Relaxed structures: F-43m CuI(110) on P-4m2 CdZnTe2(001) [zincblende (100)]

3 cells of CuI(110) on 4 of CdZnTe2(001), with [001] along [110]; the film is strained by +4.7% and −1.3% in the plane and −2.0% along its normal. The learned potential PET-MAD placed the film on the substrate, for up to three pairs of terminations. DFT then relaxed up to 6 Å on each side of the interface, with the rest of the substrate held and the rest of the film rigid, and the same atoms of each slab alone.

The interface (16 Cd, 27 Cu, 27 I, 32 Te and 16 Zn atoms), relaxed in r2SCAN+rVV10:
118
Lattice="4.4305 4.4305 0 -8.861 8.861 0 0 0 56" pbc="T T F"
Zn 2.218 2.222 6.907
Te -2.206 4.206 6.908
Te 2.222 4.668 6.912
Zn -2.213 6.652 6.907
Te -6.636 8.637 6.908
Te -2.208 9.098 6.912
Cd -4.42 4.427 8.69
Cd 0.008 4.429 8.693
Cd -8.851 8.857 8.69
Cd -4.422 8.859 8.693
Te 0.008 2.212 10.434
Te -4.422 6.643 10.434
Te -0.007 6.645 10.435
Te -4.438 11.075 10.435
Zn -2.215 2.215 11.884
Zn 2.215 2.215 11.884
Zn -6.646 6.646 11.884
Zn -2.215 6.646 11.884
Te -2.215 4.431 13.347
Te 2.215 4.431 13.347
Te -6.646 8.861 13.347
Te -2.215 8.861 13.347
Cd 0 0 15.075
Cd -4.431 4.431 15.075
Cd 0 4.431 15.075
Cd -4.431 8.861 15.075
Te 0 2.215 16.802
Te -4.431 6.646 16.802
Te 0 6.646 16.802
Te -4.431 11.076 16.802
Zn -2.215 2.215 18.265
Zn 2.215 2.215 18.265
Zn -6.646 6.646 18.265
Zn -2.215 6.646 18.265
Te -2.215 4.431 19.728
Te 2.215 4.431 19.728
Te -6.646 8.861 19.728
Te -2.215 8.861 19.728
Cd 0 0 21.455
Cd -4.431 4.431 21.455
Cd 0 4.431 21.455
Cd -4.431 8.861 21.455
Te 0 2.215 23.183
Te -4.431 6.646 23.183
Te 0 6.646 23.183
Te -4.431 11.076 23.183
Zn -2.215 2.215 24.645
Zn 2.215 2.215 24.645
Zn -6.646 6.646 24.645
Zn -2.215 6.646 24.645
Te -2.252 4.422 26.095
Te 2.238 4.441 26.148
Te -6.715 8.848 26.109
Te -2.181 8.871 26.067
Cd -4.434 8.785 27.699
Cd -0.043 4.363 27.793
Cd -4.452 4.462 27.861
Cd -0.007 0.008 27.966
Te -4.117 6.702 29.51
Te 0.225 2.271 29.614
Te -0.287 6.647 29.62
Te -4.616 10.9 29.608
Zn -2.23 2.317 30.067
Zn -2.112 10.912 30.055
Cu -0.767 7.346 32.092
Cu -3.734 10.68 32.072
I -8.444 8.763 32.621
I -1.354 9.843 32.682
I -2.614 2.787 32.782
Cu 2.609 4.941 33.548
I -1.902 6.446 34.406
I -4.803 9.407 34.383
Cu -4.487 6.83 34.507
I 1.019 3.38 34.667
Cu -7.318 9.676 34.723
Cu -1.481 3.969 34.812
Cu -0.859 7.559 36.533
Cu -3.724 10.417 36.53
Cu 2.243 4.636 36.555
I -5.553 5.723 36.623
I -2.686 2.744 36.717
I -8.513 8.588 36.711
I 1.1 3.51 38.696
Cu -1.48 3.883 38.697
I -1.854 6.464 38.696
Cu -4.434 6.837 38.697
I -4.808 9.417 38.696
Cu -7.388 9.79 38.697
I -2.592 2.772 40.769
Cu 2.212 4.621 40.77
I -5.546 5.725 40.769
Cu -0.742 7.575 40.77
I -8.5 8.679 40.769
Cu -3.696 10.529 40.77
I 1.1 3.51 42.842
Cu -1.48 3.883 42.843
I -1.854 6.464 42.842
Cu -4.434 6.837 42.843
I -4.808 9.417 42.842
Cu -7.388 9.79 42.843
I -2.659 2.703 44.83
I -5.612 5.656 44.83
I -8.566 8.61 44.83
Cu 2.171 4.575 45.092
Cu -0.782 7.529 45.092
Cu -3.736 10.482 45.092
I 0.942 3.336 46.96
Cu -1.671 3.663 47.028
I -2.011 6.29 46.96
Cu -4.625 6.617 47.028
I -4.965 9.243 46.96
Cu -7.579 9.57 47.028
Cu 2.647 5.065 47.828
Cu -0.307 8.019 47.828
Cu -3.261 10.973 47.828
I 1.702 7.075 49.095
I -1.251 10.028 49.095
I -4.205 12.982 49.095

The strained slab of F-43m CuI(110) alone (27 Cu and 27 I atoms), relaxed in r2SCAN+rVV10:
54
Lattice="4.4305 4.4305 0 -8.861 8.861 0 0 0 30.24" pbc="T T F"
I 1.712 7.048 6.817
I -1.27 10.037 6.827
I -4.23 12.956 6.794
Cu 2.579 4.967 8.015
Cu -3.374 10.884 7.996
Cu -0.044 8.268 8.291
Cu -7.595 9.58 8.85
I 0.869 3.324 8.948
Cu -1.799 3.791 8.872
I -1.919 6.384 8.871
Cu -4.499 6.496 8.878
I -4.995 9.175 8.954
Cu 2.163 4.559 10.772
Cu -0.76 7.561 10.817
Cu -3.764 10.475 10.781
I -2.649 2.701 11.068
I -5.624 5.675 11.069
I -8.581 8.601 11.057
I 1.094 3.516 13.047
Cu -1.486 3.889 13.048
I -1.859 6.47 13.047
Cu -4.439 6.843 13.048
I -4.813 9.423 13.047
Cu -7.393 9.796 13.048
I -2.598 2.778 15.121
Cu 2.206 4.627 15.121
I -5.551 5.731 15.121
Cu -0.747 7.581 15.121
I -8.505 8.685 15.121
Cu -3.701 10.535 15.121
I 1.094 3.516 17.194
Cu -1.486 3.889 17.195
I -1.859 6.47 17.194
Cu -4.439 6.843 17.195
I -4.813 9.423 17.194
Cu -7.393 9.796 17.195
I -2.664 2.709 19.181
I -5.618 5.662 19.181
I -8.571 8.616 19.181
Cu 2.166 4.581 19.443
Cu -0.788 7.535 19.443
Cu -3.741 10.488 19.443
I 0.937 3.342 21.312
I -2.017 6.296 21.312
I -4.97 9.249 21.312
Cu -1.676 3.669 21.38
Cu -4.63 6.622 21.38
Cu -7.584 9.576 21.38
Cu 2.641 5.071 22.179
Cu -0.312 8.025 22.179
Cu -3.266 10.979 22.179
I 1.697 7.081 23.446
I -1.257 10.034 23.446
I -4.21 12.988 23.446
